Relaxed point defects in Nb4N3 (I4/mmm)

Each is one defect in a periodic cell, named by the atoms that it adds and removes. Nearby atoms may have rearranged, and its site needn't be the most stable one. Unless it was free, the lattice is the bulk crystal's, which may come from another functional.

One interstitial S atom (N30Nb40S), relaxed in r2SCAN with the lattice free:
71
Lattice="0 0 8.7291 -8.8065 4.4023 0 -4.4027 -8.8035 0" pbc="T T T"
Nb -4.437 -8.761 1.932
Nb -6.557 -6.582 2.08
Nb -10.972 -2.203 2.082
Nb -6.588 -2.181 2.112
Nb -2.174 -2.171 2.079
Nb -6.59 2.218 2.083
N -8.776 -6.579 2.162
N -4.359 -6.589 2.185
N -11.017 -4.396 2.174
Nb -8.791 -4.358 2.224
N -6.597 -4.377 2.162
Nb -4.397 -4.386 2.224
N -8.776 -2.165 2.163
N -4.386 -2.196 2.163
N -10.982 0.017 2.161
Nb -8.76 0.023 2.222
N -6.567 0.014 2.163
Nb -4.383 0.004 2.223
N -2.19 0.027 2.187
N -8.787 2.241 2.178
Nb -8.781 -6.59 4.351
N -6.582 -6.577 4.351
Nb -4.371 -6.289 4.351
S -13.184 -4.381 4.351
Nb -10.697 -4.386 4.351
Nb -6.579 -4.38 4.351
N -10.974 -2.175 4.351
Nb -8.78 -2.177 4.351
N -6.581 -2.181 4.351
Nb -4.381 -2.185 4.351
N -2.186 -2.184 4.351
Nb -10.99 0.022 4.351
Nb -6.572 0.017 4.351
Nb -2.472 0.021 4.351
Nb -8.781 1.932 4.351
N -6.575 2.21 4.351
N -8.776 -6.579 6.54
N -4.359 -6.589 6.517
N -11.017 -4.396 6.527
Nb -8.791 -4.358 6.477
N -6.597 -4.377 6.539
Nb -4.397 -4.386 6.478
N -8.776 -2.165 6.538
N -4.386 -2.196 6.539
N -10.982 0.017 6.54
Nb -8.76 0.023 6.48
N -6.567 0.014 6.538
Nb -4.383 0.004 6.479
N -2.19 0.027 6.514
N -8.787 2.241 6.523
Nb -6.557 -6.582 6.622
Nb -10.972 -2.203 6.619
Nb -6.588 -2.181 6.589
Nb -2.174 -2.171 6.622
Nb -6.59 2.218 6.619
Nb -4.437 -8.761 6.769
Nb -8.784 -6.589 8.715
Nb -4.378 -6.538 8.715
N -13.15 -4.395 8.715
Nb -10.907 -4.383 8.715
N -8.76 -4.382 8.715
Nb -6.585 -4.391 8.715
N -4.377 -4.374 8.715
Nb -8.79 -2.17 8.715
Nb -4.371 -2.188 8.715
Nb -10.986 0.023 8.715
N -8.778 0.006 8.715
Nb -6.569 0.03 8.715
N -4.381 0.017 8.715
Nb -2.212 0.01 8.715
Nb -8.777 2.159 8.715
